Relaxed structures: I41/a CaWO4(001) on Pbcn CaNb2O6(010)

3 cells of CaWO4(001) on 1 of CaNb2O6(010), with [100] along [001]; the film is strained by −0.3% and −4.4% in the plane and +2.3% along its normal. The learned potential PET-MAD placed the film on the substrate, for up to three pairs of terminations. DFT then relaxed up to 6 Å on each side of the interface, with the rest of the substrate held and the rest of the film rigid, and the same atoms of each slab alone.

The interface (35 Ca, 28 Nb, 168 O and 21 W atoms), relaxed in r2SCAN+rVV10:
252
Lattice="5.2063 0 0 0 14.9812 0 0 0 53.76" pbc="T T F"
O 0.32 1.59 7.149
O 2.274 13.392 7.151
O 4.796 6.008 7.395
O 3.007 8.973 7.391
O 2.954 3.638 7.589
O 4.852 11.348 7.588
Nb 1.454 2.492 8.174
Ca 1.3 7.485 8.159
Nb 1.143 12.488 8.179
Ca 3.902 14.978 8.353
Nb 4.035 4.93 8.577
Nb 3.771 10.048 8.573
O 0.427 3.802 9.093
O 2.174 11.177 9.093
O 2.224 1.213 9.187
O 2.556 5.975 9.242
O 0.049 9.008 9.236
O 0.377 13.768 9.192
O 5.184 6.03 10.086
O 2.627 8.95 10.084
O 4.765 1.37 10.214
O 3.041 13.609 10.211
O 3.139 3.835 10.486
O 4.67 11.148 10.486
Nb 1.456 5.067 10.795
Nb 1.146 9.915 10.791
Ca 1.302 -0.001 10.996
Ca 3.904 7.488 11.312
Nb 4.148 2.488 11.469
Nb 3.663 12.495 11.467
O 0.608 3.67 11.826
O 1.998 11.311 11.823
O 2.091 6.205 12.01
O 0.514 8.775 12.007
O 2.679 1.481 12.177
O 5.131 13.501 12.178
O 0.059 1.481 12.954
O 2.544 13.5 12.954
O 4.716 6.162 13.105
O 3.093 8.819 13.105
O 3.25 3.636 13.355
O 4.56 11.345 13.355
Nb 1.562 2.472 13.638
Nb 1.041 12.509 13.638
Ca 1.302 7.491 13.851
Ca 3.905 0 14.145
Nb 4.165 5.018 14.358
Nb 3.644 9.963 14.358
O 0.647 3.854 14.641
O 1.956 11.127 14.641
O 2.113 1.329 14.891
O 0.49 13.652 14.891
O 2.663 6.01 15.043
O 5.147 8.972 15.043
O 0.059 6.01 15.822
O 2.544 8.972 15.822
O 4.716 1.329 15.974
O 3.093 13.652 15.974
O 3.25 3.854 16.223
O 4.56 11.127 16.223
Nb 1.562 5.018 16.506
Nb 1.041 9.963 16.506
Ca 1.302 0 16.72
Ca 3.905 7.491 17.013
Nb 4.165 2.472 17.226
Nb 3.644 12.509 17.226
O 0.647 3.636 17.509
O 1.956 11.345 17.509
O 2.113 6.162 17.759
O 0.49 8.819 17.759
O 2.663 1.481 17.911
O 5.147 13.5 17.911
O 0.059 1.481 18.69
O 2.544 13.5 18.69
O 4.716 6.162 18.842
O 3.093 8.819 18.842
O 3.25 3.636 19.092
O 4.56 11.345 19.092
Nb 1.562 2.472 19.375
Nb 1.041 12.509 19.375
Ca 1.302 7.491 19.588
Ca 3.905 0 19.881
Nb 4.165 5.018 20.095
Nb 3.644 9.963 20.095
O 0.647 3.854 20.378
O 1.956 11.127 20.378
O 2.113 1.329 20.627
O 0.49 13.652 20.627
O 2.663 6.01 20.779
O 5.147 8.972 20.779
O 0.068 6.007 21.549
O 2.536 8.974 21.549
O 4.725 1.32 21.744
O 3.085 13.662 21.744
O 3.26 3.834 21.944
O 4.55 11.147 21.944
Nb 1.569 5.009 22.233
Nb 1.034 9.973 22.233
Ca 1.302 0 22.502
Ca 3.905 7.491 22.712
Nb 4.181 2.48 22.984
Nb 3.628 12.502 22.984
O 0.662 3.639 23.255
O 1.941 11.343 23.254
O 2.133 6.157 23.469
O 0.471 8.825 23.469
O 2.715 1.464 23.71
O 5.095 13.518 23.71
O 0.134 1.504 24.471
O 4.72 6.184 24.527
O 3.091 8.798 24.527
O 2.469 13.479 24.47
O 3.22 3.72 24.748
O 4.589 11.263 24.747
Nb 1.597 2.548 25.158
Ca 1.302 7.491 25.238
Nb 1.006 12.435 25.158
Ca 3.905 0.001 25.542
Nb 4.078 5.116 25.805
Nb 3.735 9.866 25.805
O 0.565 3.856 26.146
O 2.037 11.125 26.145
O 2.353 1.562 26.46
O 2.684 6.213 26.489
O 5.13 8.771 26.489
O 0.248 13.42 26.46
O 0.086 6.005 27.258
O 2.522 8.982 27.259
O 5.145 0.866 27.368
O 2.666 14.118 27.366
O 3.008 4.057 27.482
O 4.803 10.928 27.483
W 1.505 4.989 27.99
W 1.105 10.002 27.988
W 1.306 0.006 28.168
Ca 3.909 7.495 28.374
Ca 3.935 2.372 28.509
Ca 3.887 12.621 28.506
O 0.65 3.796 28.988
O 1.96 11.197 28.983
O 2.09 6.153 29.193
O 0.522 8.838 29.194
O 2.06 1.186 29.273
O 0.553 13.808 29.276
O 3.192 3.721 30.324
O 4.688 6.245 30.266
O 3.132 8.746 30.265
O 4.628 11.271 30.324
O 4.701 1.249 30.368
O 3.12 13.744 30.367
Ca 1.33 2.515 31.198
Ca 1.306 7.497 31.169
Ca 1.283 12.478 31.198
W 3.926 5.013 31.293
W 3.893 9.98 31.292
W 3.909 0.005 31.359
O 0.03 4.22 32.216
O 2.615 5.801 32.219
O 5.201 9.191 32.222
O 2.579 10.771 32.212
O 2.613 0.817 32.279
O 5.203 14.174 32.283
O 5.184 1.735 33.128
O 2.635 3.269 33.129
O 5.184 6.729 33.128
O 2.635 8.263 33.129
O 5.184 11.723 33.128
O 2.635 13.256 33.129
Ca 1.307 0.005 34.121
W 3.911 2.503 34.117
Ca 1.307 4.998 34.121
W 3.911 7.497 34.117
Ca 1.307 9.992 34.121
W 3.911 12.49 34.117
O 3.094 1.276 35.117
O 4.737 3.719 35.125
O 3.094 6.269 35.117
O 4.737 8.713 35.125
O 3.094 11.263 35.117
O 4.737 13.707 35.125
O 0.489 1.277 36
O 2.135 3.718 35.993
O 0.489 6.27 36
O 2.135 8.711 35.993
O 0.489 11.264 36
O 2.135 13.705 35.993
Ca 3.91 0.005 36.997
W 1.307 2.503 37.001
Ca 3.91 4.998 36.997
W 1.307 7.496 37.001
Ca 3.91 9.992 36.997
W 1.307 12.49 37.001
O 2.578 1.733 37.992
O 0.032 3.271 37.989
O 2.578 6.727 37.992
O 0.032 8.265 37.989
O 2.578 11.72 37.992
O 0.032 13.258 37.989
O 0.032 0.772 38.888
O 2.581 4.232 38.886
O 0.032 5.766 38.888
O 2.581 9.226 38.886
O 0.032 10.76 38.888
O 2.581 14.22 38.886
W 1.308 0.006 39.875
Ca 3.91 2.502 39.879
W 1.308 5 39.875
Ca 3.91 7.495 39.879
W 1.308 9.993 39.875
Ca 3.91 12.489 39.879
O 2.134 1.222 40.883
O 0.491 3.772 40.876
O 2.134 6.216 40.883
O 0.491 8.766 40.876
O 2.134 11.21 40.883
O 0.491 13.76 40.876
O 4.73 1.227 41.795
O 3.099 3.773 41.795
O 4.73 6.221 41.795
O 3.099 8.767 41.795
O 4.73 11.214 41.795
O 3.099 13.76 41.795
W 3.912 0.005 42.797
Ca 1.309 2.5 42.775
W 3.912 4.998 42.797
Ca 1.309 7.494 42.775
W 3.912 9.992 42.797
Ca 1.309 12.488 42.775
O 2.662 0.864 43.746
O 5.166 4.143 43.742
O 2.662 5.857 43.746
O 5.166 9.137 43.742
O 2.662 10.851 43.746
O 5.166 14.131 43.742
O 5.198 1.61 44.679
O 2.632 3.397 44.668
O 5.198 6.604 44.679
O 2.632 8.39 44.668
O 5.198 11.598 44.679
O 2.632 13.384 44.668
Ca 1.31 0.003 45.595
W 3.911 2.503 45.584
Ca 1.31 4.997 45.595
W 3.911 7.496 45.584
Ca 1.31 9.991 45.595
W 3.911 12.49 45.584
O 3.016 1.362 46.587
O 4.796 3.652 46.584
O 3.016 6.355 46.587
O 4.796 8.646 46.584
O 3.016 11.349 46.587
O 4.796 13.64 46.584

The strained slab of I41/a CaWO4(001) alone (21 Ca, 84 O and 21 W atoms), relaxed in r2SCAN+rVV10:
126
Lattice="5.2063 0 0 0 14.9812 0 0 0 33.6" pbc="T T F"
O 0.141 0.87 7.221
O 2.471 4.132 7.22
O 0.141 5.864 7.221
O 2.471 9.126 7.22
O 0.141 10.858 7.221
O 2.471 14.12 7.22
W 1.307 0.005 8.222
Ca 3.91 2.502 8.231
W 1.307 4.999 8.222
Ca 3.91 7.496 8.231
W 1.307 9.993 8.222
Ca 3.91 12.489 8.231
O 2.204 1.261 9.157
O 0.41 3.743 9.159
O 2.204 6.255 9.157
O 0.41 8.737 9.159
O 2.204 11.248 9.157
O 0.41 13.731 9.159
O 4.762 1.237 10.073
O 3.059 3.766 10.072
O 4.762 6.23 10.073
O 3.059 8.76 10.072
O 4.762 11.224 10.073
O 3.059 13.754 10.072
W 3.91 0.004 11.048
Ca 1.307 2.501 11.046
W 3.91 4.998 11.048
Ca 1.307 7.495 11.046
W 3.91 9.992 11.048
Ca 1.307 12.489 11.046
O 2.657 0.799 12.034
O 5.16 4.2 12.037
O 2.657 5.793 12.034
O 5.16 9.194 12.037
O 2.657 10.787 12.034
O 5.16 14.188 12.037
O 5.183 1.733 12.945
O 2.635 3.266 12.947
O 5.183 6.726 12.945
O 2.635 8.26 12.947
O 5.183 11.72 12.945
O 2.635 13.254 12.947
Ca 1.307 0.002 13.938
W 3.911 2.5 13.934
Ca 1.307 4.996 13.938
W 3.911 7.494 13.934
Ca 1.307 9.99 13.938
W 3.911 12.488 13.934
O 3.093 1.273 14.935
O 4.737 3.717 14.942
O 3.093 6.267 14.935
O 4.737 8.71 14.942
O 3.093 11.26 14.935
O 4.737 13.704 14.942
O 0.489 1.274 15.817
O 2.135 3.715 15.811
O 0.489 6.268 15.817
O 2.135 8.709 15.811
O 0.489 11.261 15.817
O 2.135 13.702 15.811
Ca 3.91 0.002 16.814
W 1.307 2.5 16.818
Ca 3.91 4.996 16.814
W 1.307 7.494 16.818
Ca 3.91 9.989 16.814
W 1.307 12.488 16.818
O 2.578 1.73 17.809
O 0.032 3.268 17.806
O 2.578 6.724 17.809
O 0.032 8.262 17.806
O 2.578 11.718 17.809
O 0.032 13.256 17.806
O 0.032 0.769 18.705
O 2.58 4.23 18.703
O 0.032 5.763 18.705
O 2.58 9.223 18.703
O 0.032 10.757 18.705
O 2.58 14.217 18.703
W 1.308 0.003 19.692
Ca 3.91 2.499 19.696
W 1.308 4.997 19.692
Ca 3.91 7.493 19.696
W 1.308 9.991 19.692
Ca 3.91 12.486 19.696
O 2.133 1.22 20.7
O 0.49 3.77 20.693
O 2.133 6.214 20.7
O 0.49 8.764 20.693
O 2.133 11.207 20.7
O 0.49 13.757 20.693
O 4.73 1.224 21.613
O 3.099 3.77 21.612
O 4.73 6.218 21.613
O 3.099 8.764 21.612
O 4.73 11.212 21.613
O 3.099 13.758 21.612
W 3.912 0.002 22.614
Ca 1.308 2.498 22.592
W 3.912 4.996 22.614
Ca 1.308 7.491 22.592
W 3.912 9.989 22.614
Ca 1.308 12.485 22.592
O 2.662 0.861 23.563
O 5.166 4.141 23.56
O 2.662 5.855 23.563
O 5.166 9.135 23.56
O 2.662 10.849 23.563
O 5.166 14.128 23.56
O 5.197 1.608 24.496
O 2.632 3.394 24.485
O 5.197 6.601 24.496
O 2.632 8.388 24.485
O 5.197 11.595 24.496
O 2.632 13.382 24.485
Ca 1.309 0 25.412
W 3.91 2.5 25.401
Ca 1.309 4.994 25.412
W 3.91 7.494 25.401
Ca 1.309 9.988 25.412
W 3.91 12.488 25.401
O 3.016 1.359 26.404
O 4.795 3.65 26.402
O 3.016 6.353 26.404
O 4.795 8.643 26.402
O 3.016 11.347 26.404
O 4.795 13.637 26.402
